Relaxed structures: Ge/Zn0.25Cd0.625Mg0.125S on Ge(110)

Each layer is strained to the substrate's lattice, and an alloy is one quasirandom cell.

Bulk Zn0.25Cd0.625Mg0.125S, strained in its (110) plane (10 Cd, 2 Mg, 16 S and 4 Zn atoms), relaxed in r2SCAN+rVV10:
32
Lattice="7.9903 0 0 0 11.3 0 0 0 8.1673" pbc="T T T"
S 1.944 10.089 1.042
Mg 4.039 0.052 1.073
Zn 7.964 0.054 1.08
S 1.996 4.14 1.149
S 5.988 4.052 1.071
Cd 4.027 5.622 1.073
Cd 7.952 5.613 1.076
S 6.061 9.959 1.162
S 7.987 1.493 2.947
S 3.994 1.55 2.994
Zn 1.979 2.778 3.034
Zn 6.006 2.778 3.025
S 4.12 7.181 3.047
Cd 1.991 8.542 3.034
Zn 6.016 8.543 3.039
S 7.877 7.156 3.057
Cd 4.031 0.087 5.041
S 6.001 4.009 5.022
S 1.993 4.084 4.977
Cd 4.026 5.607 5.032
Cd 7.963 5.605 5.042
S 5.994 9.81 4.989
Cd 7.953 0.092 5.059
S 1.995 9.93 5.118
Mg 5.993 2.793 7.149
S 3.997 7.015 7.143
S 7.986 6.997 7.146
S 4.061 1.366 7.207
Cd 1.976 2.784 7.171
Cd 1.984 8.541 7.209
Cd 6.004 8.559 7.196
S 7.908 1.32 7.275

A superlattice of the two layers (20 Cd, 64 Ge, 4 Mg, 32 S and 8 Zn atoms), relaxed in r2SCAN:
128
Lattice="7.9903 0 0 0 11.3 0 0 0 32.3151" pbc="T T T"
Ge 5.994 4.327 0.917
Ge 1.997 4.419 1.03
Ge 5.991 10.04 1.01
Ge 1.999 10.059 1.025
Ge 4.003 0.136 1.118
Ge 7.983 0.133 1.108
Ge 4.028 5.755 1.098
Ge 7.958 5.756 1.105
Ge 4.002 1.693 3.016
Ge 7.98 1.691 3.011
Ge 5.991 3.109 3.029
Ge 3.997 7.332 2.99
Ge 7.985 7.333 2.993
Ge 1.995 3.084 3.058
Ge 1.996 8.738 3.06
Ge 5.991 8.74 3.063
Ge 3.99 0.248 5.001
Ge 7.987 0.247 5.001
Ge 5.989 4.491 5.04
Ge 3.99 5.901 4.992
Ge 7.987 5.901 4.991
Ge 1.993 4.487 5.053
Ge 1.994 10.136 5.053
Ge 5.988 10.14 5.056
Ge 3.99 1.664 6.999
Ge 7.984 1.662 7.002
Ge 1.991 3.074 7.049
Ge 5.987 3.076 7.036
Ge 3.989 7.316 6.995
Ge 7.986 7.316 6.992
Ge 1.992 8.728 7.044
Ge 5.988 8.727 7.048
Ge 3.99 0.254 8.997
Ge 7.982 0.254 9.006
Ge 1.99 4.488 9.047
Ge 5.986 4.487 9.037
Ge 3.988 5.895 8.987
Ge 7.982 5.897 8.982
Ge 1.992 10.141 9.037
Ge 5.985 10.136 9.051
Ge 3.989 1.671 10.985
Ge 7.981 1.675 10.996
Ge 3.985 7.291 10.987
Ge 7.983 7.3 10.975
Ge 1.991 8.708 11.023
Ge 5.981 8.705 11.047
Ge 1.993 3.082 11.059
Ge 5.983 3.086 11.052
Ge 3.989 0.277 12.976
Ge 7.983 0.258 12.976
Ge 3.985 5.912 13.002
Ge 7.986 5.908 12.974
Ge 1.995 10.167 12.989
Ge 5.981 10.163 13.026
Ge 1.987 4.484 13.088
Ge 5.988 4.498 13.075
Ge 5.978 2.882 14.95
Ge 1.982 8.648 14.908
Ge 1.996 2.872 14.974
Ge 0.003 7.234 15.005
Ge 3.983 7.255 15.035
Ge 6 8.633 14.957
Ge 3.996 1.477 15.083
Ge 7.973 1.48 15.075
Cd 4.007 5.557 16.936
Cd 7.975 5.552 16.916
S 1.919 9.848 16.936
Zn 7.956 11.262 16.946
S 5.991 3.932 17.061
S 1.995 3.953 17.072
S 6.078 9.735 17.076
Mg 4.029 11.129 17.071
S 0.002 1.255 18.928
S 3.997 1.308 18.989
Zn 1.982 2.533 18.957
Zn 6.012 2.531 18.965
Cd 1.985 8.256 18.951
Zn 6.021 8.267 18.985
S 4.123 6.932 19.076
S 7.876 6.894 19.076
S 2.002 3.84 20.898
S 6.003 9.581 20.909
S 6.006 3.744 20.978
Cd 4.04 5.346 21.033
Cd 7.963 5.34 21.045
S 2.004 9.685 21.022
Cd 4.037 11.145 21.04
Cd 7.965 11.151 21.032
Cd 1.988 2.537 23.087
Mg 6.007 2.537 23.104
S 0.002 6.748 23.131
S 4.005 6.77 23.124
Cd 1.991 8.291 23.113
Cd 6.011 8.312 23.108
S 4.072 1.12 23.194
S 7.921 1.075 23.236
S 1.945 9.823 25.129
S 5.998 3.812 25.169
S 2.005 3.896 25.226
Cd 4.035 5.382 25.228
Cd 7.963 5.375 25.242
S 6.057 9.703 25.249
Mg 4.028 11.087 25.211
Zn 7.966 11.089 25.192
S 0.006 1.233 27.051
S 3.998 1.28 27.132
Zn 1.99 2.522 27.093
Zn 6.009 2.512 27.091
Cd 1.996 8.282 27.121
Zn 6.019 8.305 27.134
S 4.13 6.931 27.207
S 7.876 6.907 27.23
S 1.999 3.854 29.002
S 6.006 3.756 29.071
S 5.999 9.585 29.061
Cd 4.034 5.34 29.188
Cd 7.967 5.344 29.224
S 2.005 9.663 29.208
Cd 4.022 11.133 29.209
Cd 7.977 11.132 29.171
Mg 5.999 2.656 31.233
S 7.967 1.225 31.341
Cd 1.996 2.842 31.348
S 4.002 6.793 31.31
S 7.987 6.807 31.327
Cd 5.99 8.439 31.336
S 4.024 1.235 31.361
Cd 2.005 8.408 31.408
